Relaxed structures from a DFT study of interstitial H near the interface of HfO2/SiO2 on Si(001)

They can include metastable forms and reference structures, such as a clean host or a free molecule. Learned potentials proposed many of the starting structures, and made any amorphous part.

A periodic cell (H5Hf33O130Si122, charge -1), relaxed in r2SCAN:
290
Lattice="10.8885 0 0 0 10.8885 0 1.0762 -0.3654 37.9438" pbc="T T T"
O 2.861 2.732 0.106
O 8.326 8.112 0.161
Si 4.038 3.858 0.274
Si 9.466 9.272 0.251
Si 1.599 1.738 0.407
Si 2.008 7.053 0.367
Si 4.108 9.389 0.403
Si 7.206 6.977 0.485
Si 7.516 1.801 0.559
Si 9.186 3.582 0.591
Si 0.247 8.153 1.531
Si 2.833 0.055 1.6
Si 5.679 2.785 1.639
Si 8.49 0.023 1.703
Si 3.034 5.467 1.706
Si 5.639 8.201 1.73
Si 0.109 2.771 1.839
Si 8.315 5.39 1.782
Si 4.277 1.383 2.965
Si 9.79 6.799 2.988
Si 1.536 9.537 2.989
Si 7.041 9.577 3.038
Si 6.932 4.108 3.145
Si 1.567 4.163 3.059
Si 4.349 6.807 3.115
Si 9.792 1.299 3.182
Si 5.635 0.032 4.375
Si 2.934 2.744 4.366
Si 8.355 2.712 4.429
Si 0.223 5.496 4.431
Si 2.919 8.192 4.375
Si 8.41 8.171 4.364
Si 5.652 5.472 4.523
Si 0.265 10.843 4.487
Si 1.617 1.377 5.784
Si 6.988 1.37 5.774
Si 4.255 4.088 5.792
Si 9.74 4.096 5.765
Si 7.064 6.838 5.8
Si 1.574 6.852 5.778
Si 4.292 9.545 5.753
Si 9.743 9.502 5.791
Si 8.369 0.002 7.109
Si 0.222 2.736 7.125
Si 5.641 2.737 7.129
Si 2.917 5.478 7.131
Si 5.666 8.194 7.133
Si 2.957 0.013 7.153
Si 8.406 5.456 7.159
Si 0.211 8.165 7.165
Si 4.321 1.378 8.511
Si 9.726 1.367 8.472
Si 1.558 4.13 8.489
Si 7.006 4.09 8.487
Si 4.292 6.825 8.493
Si 9.761 6.804 8.544
Si 1.587 9.521 8.506
Si 7.035 9.55 8.501
Si 11.067 -0.021 9.826
Si 8.351 2.711 9.843
Si 2.959 2.788 9.812
Si 5.651 5.455 9.846
Si 5.705 0.032 9.864
Si 11.141 5.48 9.909
Si 2.929 8.152 9.884
Si 8.378 8.181 9.879
Si 1.57 1.388 11.067
Si 4.342 4.081 11.235
Si 9.69 4.104 11.167
Si 6.987 6.826 11.224
Si 4.349 9.543 11.178
Si 7.05 1.351 11.293
Si 1.698 6.725 11.317
Si 9.735 9.524 11.275
Si 2.978 0.096 12.401
Si 11.037 2.658 12.408
Si 11.161 8.146 12.548
Si 5.692 2.739 12.645
Si 8.353 5.473 12.567
Si 5.679 8.214 12.627
Si 8.356 -0.046 12.698
Si 3.18 5.305 12.87
Si 1.463 4.013 13.727
Si 1.666 9.62 13.741
Si 9.79 1.342 13.936
Si 4.282 1.352 13.916
H 4.118 4.353 13.871
Si 9.74 6.844 13.922
Si 7.004 4.148 14.009
Si 4.275 7.001 14.088
Si 7.004 9.501 14.162
Si 2.611 2.528 15.063
Si 10.906 5.193 15.073
Si 0.57 0.197 15.169
Si 8.71 2.999 15.173
Si 3.292 8.84 15.227
Si 5.105 10.459 15.239
Si 5.862 5.798 15.303
Si 8.244 7.857 15.46
O 1.614 1.355 15.66
O 9.81 4.112 15.717
O 7.103 6.749 15.815
H 0.823 5.809 16.153
O 3.05 3.341 16.413
O 8.142 2.221 16.506
H 5.398 0.023 16.632
O 11.181 10.247 16.567
O 5.127 5.405 16.715
O 2.501 8.685 16.701
O 8.925 8.134 16.952
Si 1.28 9.377 17.531
Si 2.58 3.405 17.948
Si 7.843 2.729 18.004
O 6.445 3.541 17.961
O 10.017 5.934 18.002
O 1.05 3.987 18.082
Si 5.294 4.665 18.12
Si 9.789 7.529 18.186
O 11.233 8.258 18.244
O 9.203 3.486 18.516
O 2.679 1.931 18.592
O 3.803 4.248 18.643
Si 10.484 4.508 18.631
O 1.946 10.283 18.705
O 7.473 1.491 18.958
O 5.924 5.6 19.298
Si 2.056 0.786 19.518
O 9.006 7.764 19.63
O 11.443 1.308 19.894
O 6.665 10.081 19.987
O 10.71 4.755 20.213
Si 7.532 0.556 20.251
O 9.123 0.259 20.471
Si 6.369 5.2 20.799
O 2.915 0.601 20.878
Si 10.388 1.05 21.059
O 7.814 4.551 21.094
Si 9.189 8.004 21.221
Hf 5.991 8.805 21.301
O 5.27 4.165 21.44
O 6.362 6.669 21.518
O 7.062 1.23 21.64
O 10.347 8.971 21.613
O 3.24 5.773 21.668
Hf 9.71 4.481 21.812
O 10.022 2.43 21.911
O 4.138 8.247 21.9
O 9.317 6.594 22.081
O 7.842 8.574 22.052
O 2.831 3.161 22.173
Si 3.875 4.379 22.191
O 1.538 7.712 22.158
O 11.056 0.301 22.338
Si 3.001 7.198 22.375
O 5.394 10.282 22.572
Hf 3.129 1.049 22.78
O 11.279 4.828 23.147
Hf 0.684 9.252 23.13
Hf 7.571 6.64 23.324
O 2.58 9.97 23.294
Hf 6.567 0.863 23.523
O 4.888 1.966 23.577
O 1.581 1.83 23.745
O 6.457 5.015 23.824
O 3.83 4.612 23.851
Hf 10.425 1.557 23.954
O 8.397 1.992 24.007
O 8.847 4.878 23.956
O 5.871 7.621 24.048
O 3.333 7.217 24.051
Hf 4.434 9.203 24.119
Hf 1.834 3.844 24.172
Hf 10.418 6.047 24.727
O 11.45 7.844 24.665
O 10.623 10.617 24.733
O 8.715 7.463 24.784
O 6.212 10.16 24.887
Hf 7.494 3.618 25.011
Hf 5.029 5.934 24.985
O 3.709 0.349 25.063
O 10.986 3.087 25.261
O 6.567 1.683 25.541
O 1.367 5.495 25.466
Hf 4.53 2.209 25.713
O 2.706 3.025 25.901
O 5.578 4.022 25.936
Hf 2.147 7.33 26.008
O 3.706 8.784 26.027
O 6.688 6.284 26.328
O 3.748 6.033 26.509
O 8.594 9.781 26.52
O 9.777 6.008 26.605
Hf 6.811 -0.23 26.749
O 1.446 0.786 26.848
Hf 8.288 7.596 26.777
Hf 10.513 10.431 26.787
O 7.986 3.768 26.906
O 1.272 9.133 26.868
Hf 3.013 10.485 26.902
O 9.914 1.463 27.034
Hf 0.93 2.726 27.154
O 4.682 0.906 27.352
O 6.48 8.834 27.553
Hf 6.499 4.926 27.892
O 9.964 7.957 28.016
O 1.936 6.916 28.07
O 7.256 1.146 28.187
O 10.38 3.925 28.199
O 2.229 3.805 28.318
Hf 8.867 2.507 28.376
O 4.893 3.685 28.461
Hf 3.37 5.483 28.493
O 8.014 6.183 28.548
Hf 9.946 5.866 28.746
O 5.214 6.404 28.846
O 2.764 9.732 28.866
O 10.61 10.345 28.871
Hf 0.824 8.523 28.975
Hf 5.587 1.89 29.202
O 0.914 1.879 29.344
O 7.29 3.48 29.402
Hf 5.753 8.344 29.384
O 5.401 10.503 29.662
O 3.715 1.52 29.892
O 11.059 6.946 30.107
Hf 2.346 2.983 30.198
O 9.269 1.891 30.269
O 2.893 5.124 30.378
O 7.368 8.216 30.363
Hf 3.595 10.377 30.521
Hf 10.889 0.501 30.582
O 9.528 4.675 30.735
O 4.394 8.485 30.885
O 0.909 9.371 30.882
O 5.84 2.512 31.233
Hf 7.918 3.255 31.393
O 1.932 0.867 31.599
O 1.044 3.696 31.651
Si 7.7 8.412 31.932
Si 10.565 4.513 31.955
O 3.492 3.39 32.066
O 7.06 4.939 32.067
Hf 11.155 7.878 32.138
O 9.162 7.85 32.189
O 9.87 0.102 32.271
O 2.384 7.221 32.252
O 7.453 9.96 32.305
Si 4.82 2.606 32.51
Hf 2.503 5.193 32.46
O 7.796 1.713 32.617
O 11.225 5.824 32.617
O 6.491 7.598 32.75
O 3.194 9.845 32.693
Si 8.397 0.255 32.918
O 4.247 1.12 32.869
O 4.714 5.953 32.938
Si 2.731 0.483 32.989
Hf 4.043 7.961 32.956
O 9.744 3.601 33.056
Si 6.364 5.946 33.089
O 5.432 3.319 33.84
O 11.18 8.731 33.922
O 1.91 0.785 34.308
O 2.429 5.21 34.417
O 8.249 0.074 34.539
O 7.174 5.842 34.499
Si 9.969 3.446 34.722
O 3.401 7.627 34.807
O 11.496 2.89 35.051
O 8.77 2.518 35.24
O 9.243 7.474 35.223
O 3.474 2.546 35.307
O 9.626 4.923 35.267
Si 1.943 1.964 35.438
Si 5.102 2.803 35.373
Si 2.428 6.462 35.441
Si 10.739 8.148 35.357
O 6.185 1.572 35.511
Si 8.472 6.068 35.469
Si 7.799 1.248 35.557
O 11.806 6.986 35.71
O 5.433 3.814 36.605
O 10.799 9.232 36.591
O 1.855 1.274 36.897
O 2.856 5.897 36.9
O 7.854 6.001 36.965
O 8.153 0.788 37.05
H 5.83 9.593 37.132
H 10.739 3.632 37.198
O 4.104 7.887 37.86

A periodic cell (H5Hf33O130Si122, charge +1), relaxed in r2SCAN:
290
Lattice="10.8885 0 0 0 10.8885 0 1.0762 -0.3654 37.9438" pbc="T T T"
O 2.854 2.743 0.14
O 8.315 8.128 0.194
Si 9.462 9.28 0.241
Si 4.035 3.867 0.265
Si 1.59 1.746 0.398
Si 2.003 7.057 0.352
Si 4.101 9.4 0.391
Si 7.514 1.811 0.543
Si 7.2 6.981 0.475
Si 9.184 3.593 0.58
Si 0.242 8.158 1.519
Si 2.826 0.064 1.591
Si 5.677 2.792 1.63
Si 8.487 0.034 1.692
Si 3.03 5.476 1.698
Si 5.631 8.209 1.718
Si 0.099 2.779 1.834
Si 8.309 5.396 1.776
Si 4.272 1.39 2.952
Si 1.56 4.173 3.047
Si 9.784 6.807 2.975
Si 1.529 9.542 2.974
Si 7.033 9.588 3.02
Si 6.927 4.114 3.137
Si 4.34 6.82 3.104
Si 9.782 1.309 3.172
Si 8.401 8.18 4.342
Si 5.629 0.04 4.361
Si 8.348 2.717 4.42
Si 2.927 2.752 4.35
Si 0.213 5.502 4.418
Si 2.91 8.202 4.364
Si 0.256 -0.04 4.468
Si 5.641 5.481 4.506
Si 4.283 9.557 5.741
Si 1.603 1.386 5.762
Si 6.98 1.374 5.762
Si 4.248 4.096 5.776
Si 9.731 4.104 5.753
Si 1.565 6.859 5.761
Si 7.051 6.852 5.776
Si 9.732 9.512 5.77
Si 2.947 0.034 7.134
Si 8.362 0.009 7.095
Si 0.21 2.737 7.11
Si 5.633 2.746 7.112
Si 2.907 5.484 7.112
Si 8.381 5.462 7.131
Si 5.66 8.205 7.116
Si 11.087 8.173 7.14
Si 4.311 1.396 8.497
Si 9.715 1.372 8.462
Si 1.56 4.124 8.468
Si 6.997 4.094 8.475
Si 4.292 6.822 8.47
Si 9.725 6.82 8.503
Si 1.563 9.546 8.473
Si 7.029 9.557 8.487
Si 5.696 0.048 9.84
Si 11.055 -0.01 9.819
Si 8.342 2.721 9.835
Si 2.953 2.793 9.819
Si 11.07 5.447 9.839
Si 5.646 5.458 9.841
Si 2.944 8.197 9.827
Si 8.365 8.186 9.868
Si 1.561 1.394 11.063
Si 9.68 4.094 11.182
Si 1.531 6.849 11.152
Si 6.983 6.819 11.214
Si 4.342 9.569 11.162
Si 7.02 1.379 11.275
Si 4.316 4.122 11.254
Si 9.698 9.551 11.26
Si 2.973 0.107 12.395
Si 11.057 2.663 12.423
Si 2.873 5.507 12.517
Si 8.358 5.484 12.574
Si 5.69 8.23 12.597
Si 11.106 8.187 12.575
Si 8.321 -0.023 12.686
Si 5.658 2.733 12.661
Si 1.519 4.039 13.718
Si 1.703 9.599 13.734
Si 4.046 7.079 13.849
Si 4.279 1.313 13.948
Si 9.827 1.287 13.915
Si 9.755 6.817 13.948
Si 7.129 4.025 14.002
Si 7.005 9.501 14.16
H 4.928 5.93 14.479
Si 2.628 2.522 15.079
Si 10.953 5.181 15.102
Si 0.587 0.162 15.17
Si 8.811 2.897 15.223
Si 3.288 8.817 15.283
Si 5.117 10.42 15.274
Si 6.108 5.542 15.47
Si 8.269 7.878 15.458
O 1.571 1.39 15.611
O 9.871 4.066 15.701
O 7.029 6.82 15.71
H 0.86 5.812 16.176
O 3.048 3.347 16.412
O 8.217 2.143 16.538
O 11.2 10.234 16.564
H 5.393 -0.037 16.672
O 2.48 8.649 16.712
O 5.16 5.391 16.755
O 8.895 8.083 16.961
Si 1.267 9.359 17.569
O 6.497 3.535 17.843
Si 7.876 2.69 18.032
Si 2.581 3.372 17.969
O 10.016 5.901 17.983
O 1.066 3.982 18.086
Si 5.328 4.606 18.175
Si 9.773 7.49 18.215
O 11.211 8.232 18.227
O 9.23 3.46 18.511
O 2.671 1.88 18.552
O 3.832 4.187 18.645
Si 10.499 4.495 18.671
O 1.949 10.26 18.715
O 7.421 1.5 18.99
O 5.976 5.533 19.316
Si 2.067 0.765 19.549
O 8.992 7.734 19.634
O 0.57 1.296 19.903
O 6.669 10.063 19.996
O 10.724 4.762 20.23
Si 7.533 0.535 20.278
O 9.136 0.271 20.423
Si 6.404 5.179 20.849
O 2.944 0.592 20.882
Si 10.389 1.043 21.068
O 7.843 4.513 21.097
Si 9.201 7.997 21.234
Hf 5.998 8.807 21.349
O 5.288 4.151 21.455
O 6.4 6.665 21.515
O 10.383 8.954 21.562
O 7.089 1.201 21.667
O 3.26 5.757 21.667
O 4.142 8.229 21.846
O 10.034 2.427 21.906
Hf 9.729 4.471 21.859
O 9.323 6.586 22.08
O 7.871 8.583 22.068
O 2.856 3.142 22.178
Si 3.89 4.367 22.21
O 1.55 7.692 22.153
O 11.031 0.28 22.345
Si 3.017 7.189 22.368
O 5.377 10.292 22.593
Hf 3.158 1.038 22.809
Hf 0.694 9.232 23.126
O 11.303 4.823 23.155
O 2.582 9.955 23.288
Hf 7.595 6.657 23.353
Hf 6.581 0.854 23.56
O 4.909 1.97 23.598
O 1.591 1.812 23.739
O 6.478 5.026 23.817
O 3.841 4.609 23.862
Hf 10.436 1.538 23.977
O 8.411 1.989 24.013
O 8.869 4.874 23.955
O 3.357 7.222 24.042
O 5.883 7.638 24.026
Hf 4.432 9.209 24.147
Hf 1.849 3.829 24.189
O 11.47 7.829 24.663
O 10.637 10.598 24.739
Hf 10.438 6.036 24.753
O 8.744 7.465 24.799
O 6.22 10.154 24.905
Hf 7.505 3.616 25.017
Hf 5.045 5.937 24.985
O 3.715 0.341 25.055
O 11.002 3.079 25.264
O 1.387 5.483 25.479
O 6.586 1.679 25.559
Hf 4.547 2.209 25.737
O 2.719 3.011 25.908
O 5.591 4.022 25.923
Hf 2.161 7.322 26.019
O 3.719 8.779 26.042
O 6.704 6.28 26.317
O 3.767 6.032 26.508
O 8.6 9.776 26.53
O 9.794 5.998 26.62
Hf 6.816 -0.243 26.775
O 1.452 0.78 26.849
Hf 8.3 7.596 26.797
Hf 10.519 10.423 26.798
O 7.998 3.765 26.906
O 1.28 9.123 26.872
Hf 3.015 10.48 26.914
O 9.921 1.457 27.032
Hf 0.937 2.718 27.17
O 4.691 0.888 27.355
O 6.497 8.813 27.562
Hf 6.51 4.922 27.892
O 9.973 7.951 28.026
O 1.949 6.908 28.074
O 7.266 1.136 28.2
O 10.388 3.917 28.208
O 2.241 3.794 28.323
Hf 8.875 2.499 28.381
O 4.906 3.665 28.439
Hf 3.379 5.473 28.495
O 8.021 6.181 28.549
Hf 9.953 5.857 28.761
O 5.225 6.387 28.849
O 2.767 9.728 28.869
O 10.618 10.339 28.877
Hf 0.835 8.517 28.981
Hf 5.596 1.885 29.208
O 0.922 1.871 29.345
O 7.297 3.478 29.403
Hf 5.763 8.328 29.394
O 5.407 10.486 29.657
O 3.727 1.512 29.898
O 11.07 6.94 30.116
Hf 2.352 2.972 30.205
O 9.276 1.889 30.276
O 2.908 5.115 30.381
O 7.378 8.205 30.371
Hf 3.605 10.368 30.522
Hf 10.896 0.495 30.588
O 9.532 4.676 30.739
O 4.399 8.474 30.89
O 0.918 9.368 30.887
O 5.847 2.51 31.237
Hf 7.924 3.252 31.395
O 1.94 0.867 31.604
O 1.049 3.697 31.652
Si 7.706 8.409 31.94
Si 10.571 4.513 31.957
O 3.495 3.384 32.074
O 7.066 4.934 32.074
Hf 11.159 7.873 32.137
O 9.167 7.848 32.206
O 9.875 0.097 32.277
O 2.389 7.218 32.257
O 7.455 9.957 32.309
Si 4.826 2.603 32.511
Hf 2.51 5.191 32.458
O 7.802 1.714 32.629
O 11.23 5.822 32.625
O 3.203 9.843 32.697
O 6.494 7.596 32.758
Si 8.401 0.252 32.918
O 4.255 1.12 32.885
O 4.716 5.948 32.944
Si 2.74 0.481 32.991
Hf 4.05 7.959 32.956
O 9.75 3.6 33.06
Si 6.366 5.943 33.089
O 5.436 3.321 33.843
O 11.193 8.726 33.928
O 1.917 0.784 34.312
O 2.425 5.203 34.421
O 8.253 0.071 34.543
O 7.176 5.839 34.504
Si 9.971 3.446 34.719
O 3.406 7.624 34.816
O 11.496 2.89 35.065
O 9.249 7.473 35.241
O 3.477 2.546 35.33
O 8.777 2.519 35.255
O 9.63 4.92 35.278
Si 1.945 1.966 35.432
Si 5.104 2.803 35.367
Si 2.43 6.46 35.434
Si 10.747 8.144 35.354
Si 7.801 1.249 35.548
O 6.188 1.576 35.524
Si 8.476 6.065 35.462
O 11.814 6.99 35.737
O 5.431 3.815 36.61
O 10.795 9.234 36.594
O 1.851 1.28 36.901
O 2.861 5.891 36.9
O 7.856 6 36.966
O 8.148 0.787 37.051
H 5.827 9.608 37.126
H 10.756 3.658 37.202
O 4.094 7.899 37.869

A periodic cell (H5Hf33O130Si122, charge +1), relaxed in r2SCAN:
290
Lattice="10.8885 0 0 0 10.8885 0 1.0762 -0.3654 37.9438" pbc="T T T"
O 2.869 2.706 0.141
O 8.332 8.09 0.2
Si 9.472 9.249 0.247
Si 4.044 3.836 0.269
Si 1.599 1.715 0.396
Si 2.014 7.025 0.351
Si 4.117 9.365 0.395
Si 7.522 1.779 0.542
Si 7.21 6.95 0.479
Si 9.195 3.558 0.584
Si 0.255 8.124 1.522
Si 2.836 0.028 1.589
Si 5.688 2.758 1.633
Si 8.494 0 1.693
Si 3.038 5.441 1.699
Si 5.644 8.174 1.726
Si 0.111 2.742 1.837
Si 8.318 5.36 1.778
Si 4.285 1.35 2.952
Si 1.575 4.132 3.05
Si 9.799 6.767 2.975
Si 1.545 9.503 2.977
Si 7.048 9.549 3.026
Si 6.941 4.075 3.14
Si 4.354 6.777 3.106
Si 9.795 1.269 3.174
Si 8.418 8.139 4.345
Si 5.642 -0.001 4.363
Si 2.942 2.709 4.352
Si 8.362 2.676 4.422
Si 0.227 5.461 4.42
Si 2.926 8.159 4.365
Si 5.657 5.438 4.511
Si 0.269 10.807 4.47
Si 4.302 9.508 5.741
Si 1.621 1.34 5.764
Si 6.997 1.331 5.764
Si 4.265 4.049 5.779
Si 9.75 4.058 5.755
Si 1.583 6.813 5.763
Si 7.073 6.805 5.779
Si 9.748 9.468 5.774
Si 2.964 -0.02 7.133
Si 8.377 -0.037 7.099
Si 0.229 2.691 7.112
Si 5.65 2.698 7.117
Si 2.924 5.436 7.115
Si 8.406 5.416 7.137
Si 0.218 8.127 7.141
Si 5.68 8.157 7.117
Si 4.332 1.335 8.495
Si 9.736 1.323 8.464
Si 7.017 4.046 8.475
Si 1.578 4.074 8.472
Si 4.312 6.773 8.47
Si 9.758 6.77 8.511
Si 1.583 9.494 8.478
Si 7.046 9.508 8.491
Si 11.076 -0.061 9.822
Si 2.965 2.725 9.81
Si 8.363 2.671 9.834
Si 5.668 5.411 9.84
Si 2.965 8.143 9.831
Si 5.709 -0.012 9.85
Si 11.104 5.4 9.858
Si 8.395 8.14 9.864
Si 1.579 1.336 11.075
Si 4.353 4.032 11.228
Si 9.697 4.047 11.181
Si 1.588 6.786 11.181
Si 7.022 6.765 11.206
Si 4.35 9.51 11.175
Si 7.048 1.315 11.27
Si 9.734 9.492 11.267
Si 2.984 0.049 12.422
Si 11.066 2.614 12.421
Si 2.927 5.402 12.522
Si 5.707 2.682 12.649
Si 8.364 5.417 12.579
Si 11.126 8.107 12.585
Si 5.722 8.187 12.588
Si 8.35 -0.078 12.687
Si 1.527 3.979 13.721
Si 4.449 6.648 13.809
Si 1.663 9.568 13.758
Si 4.301 1.295 13.941
Si 9.804 1.282 13.924
Si 9.751 6.764 13.949
Si 7.078 4.03 14.029
Si 7.033 9.438 14.158
H 3.732 7.491 15.047
Si 2.639 2.482 15.087
Si 10.96 5.141 15.097
Si 0.548 0.158 15.185
Si 8.773 2.9 15.225
Si 5.93 5.646 15.318
Si 5.19 10.439 15.28
Si 3.237 9.02 15.376
Si 8.261 7.804 15.471
O 1.608 1.325 15.617
O 9.88 4.029 15.696
O 7.074 6.72 15.743
H 0.875 5.775 16.163
O 3.041 3.32 16.411
O 8.2 2.139 16.548
O 11.129 10.268 16.596
H 5.483 -0.024 16.676
O 5.086 5.416 16.687
O 2.489 8.839 16.811
O 8.894 8.084 16.956
Si 1.193 9.44 17.638
O 6.49 3.595 17.801
Si 7.846 2.73 18.025
Si 2.581 3.393 17.969
O 10.02 5.911 17.98
O 1.06 3.993 18.079
Si 5.313 4.665 18.11
Si 9.757 7.493 18.218
O 11.193 8.244 18.239
O 9.216 3.478 18.504
O 2.672 1.909 18.578
O 3.828 4.226 18.619
Si 10.492 4.501 18.667
O 1.815 10.332 18.811
O 7.359 1.57 19.008
O 5.951 5.584 19.273
Si 2.031 0.846 19.603
O 8.97 7.744 19.631
O 11.45 1.44 19.963
O 6.657 10.107 19.993
O 10.714 4.769 20.227
Si 7.514 0.585 20.276
O 9.127 0.343 20.382
Si 6.376 5.23 20.807
O 2.926 0.636 20.914
Si 10.352 1.112 21.083
O 7.82 4.572 21.07
Si 9.181 8.031 21.228
Hf 5.979 8.85 21.343
O 5.265 4.204 21.43
O 6.373 6.71 21.49
O 10.361 8.995 21.543
O 7.091 1.222 21.686
O 3.233 5.797 21.66
O 9.978 2.475 21.942
Hf 9.701 4.515 21.851
O 4.122 8.272 21.857
O 9.309 6.626 22.084
O 1.527 7.736 22.145
O 7.85 8.618 22.061
O 2.844 3.18 22.186
Si 3.874 4.411 22.201
O 10.976 0.319 22.349
Si 2.992 7.227 22.364
O 5.354 10.332 22.594
Hf 3.144 1.078 22.838
O 11.282 4.861 23.149
Hf 0.664 9.271 23.118
Hf 7.567 6.685 23.338
O 2.552 9.992 23.296
Hf 6.561 0.882 23.574
O 4.899 2.014 23.614
O 1.559 1.849 23.734
O 6.455 5.057 23.81
O 3.821 4.655 23.854
O 8.844 4.901 23.946
Hf 10.407 1.573 23.991
O 8.383 2.015 24.035
O 3.329 7.257 24.039
O 5.861 7.666 24.019
Hf 4.408 9.237 24.138
Hf 1.83 3.866 24.18
Hf 10.413 6.067 24.743
O 11.443 7.862 24.653
O 10.617 10.626 24.74
O 8.713 7.486 24.793
O 6.199 10.176 24.907
Hf 7.481 3.647 25.015
Hf 5.025 5.968 24.982
O 3.697 0.377 25.054
O 10.982 3.12 25.265
O 1.365 5.517 25.472
O 6.563 1.701 25.577
Hf 4.532 2.238 25.756
O 2.7 3.043 25.898
O 5.571 4.053 25.918
Hf 2.137 7.351 26.008
O 3.699 8.807 26.036
O 6.685 6.3 26.318
O 3.744 6.061 26.503
O 8.581 9.795 26.531
O 9.773 6.021 26.614
Hf 6.793 -0.227 26.778
O 1.436 0.804 26.845
Hf 8.279 7.614 26.793
Hf 10.499 10.445 26.794
O 7.979 3.784 26.905
O 1.259 9.145 26.869
Hf 2.996 10.502 26.913
O 9.905 1.481 27.023
Hf 0.92 2.743 27.161
O 4.675 0.896 27.36
O 6.481 8.825 27.562
Hf 6.491 4.937 27.889
O 9.952 7.968 28.029
O 1.928 6.93 28.07
O 7.255 1.148 28.204
O 10.371 3.937 28.206
O 2.227 3.813 28.317
Hf 8.858 2.517 28.378
O 4.893 3.663 28.422
Hf 3.354 5.498 28.486
O 8.001 6.195 28.548
Hf 9.933 5.876 28.756
O 5.205 6.396 28.845
O 2.749 9.745 28.867
O 10.602 10.358 28.874
Hf 11.702 8.534 28.979
Hf 5.586 1.896 29.209
O 0.911 1.889 29.344
O 7.281 3.492 29.403
Hf 5.751 8.335 29.393
O 5.395 10.491 29.657
O 3.716 1.521 29.899
O 11.054 6.954 30.114
Hf 2.345 2.986 30.198
O 9.264 1.903 30.271
O 2.901 5.127 30.376
O 7.365 8.206 30.374
Hf 3.594 10.376 30.519
Hf 10.885 0.511 30.584
O 9.52 4.685 30.743
O 4.386 8.48 30.887
O 0.903 9.379 30.885
O 5.837 2.517 31.237
Hf 7.914 3.261 31.393
O 1.929 0.874 31.603
O 1.042 3.708 31.646
Si 7.695 8.417 31.941
Si 10.563 4.52 31.957
O 3.488 3.394 32.07
O 7.058 4.942 32.076
Hf 11.148 7.882 32.135
O 9.157 7.86 32.209
O 9.866 0.107 32.271
O 2.379 7.226 32.257
O 7.443 9.968 32.3
Si 4.816 2.61 32.51
Hf 2.5 5.199 32.451
O 7.794 1.723 32.629
O 11.22 5.829 32.623
O 3.195 9.849 32.695
O 6.486 7.605 32.764
Si 8.392 0.259 32.911
O 4.244 1.127 32.883
O 4.709 5.956 32.943
Si 2.73 0.486 32.988
Hf 4.04 7.965 32.956
O 9.751 3.6 33.061
Si 6.359 5.951 33.092
O 5.428 3.321 33.845
O 11.188 8.723 33.933
O 1.91 0.783 34.312
O 2.421 5.199 34.415
O 8.25 0.067 34.535
O 7.17 5.842 34.507
Si 9.971 3.441 34.719
O 3.399 7.621 34.817
O 11.495 2.887 35.071
O 9.245 7.466 35.247
O 3.475 2.541 35.334
O 8.779 2.512 35.258
O 9.626 4.913 35.28
Si 1.943 1.96 35.435
Si 5.103 2.795 35.367
Si 2.428 6.451 35.431
Si 10.744 8.134 35.357
Si 7.801 1.241 35.546
O 6.188 1.569 35.52
Si 8.472 6.058 35.463
O 11.811 6.979 35.738
O 5.434 3.799 36.616
O 10.797 9.218 36.602
O 1.854 1.264 36.901
O 2.861 5.872 36.894
O 8.15 0.769 37.047
O 7.855 5.983 36.969
H 5.847 9.571 37.132
H 10.765 3.626 37.206
O 4.112 7.862 37.873
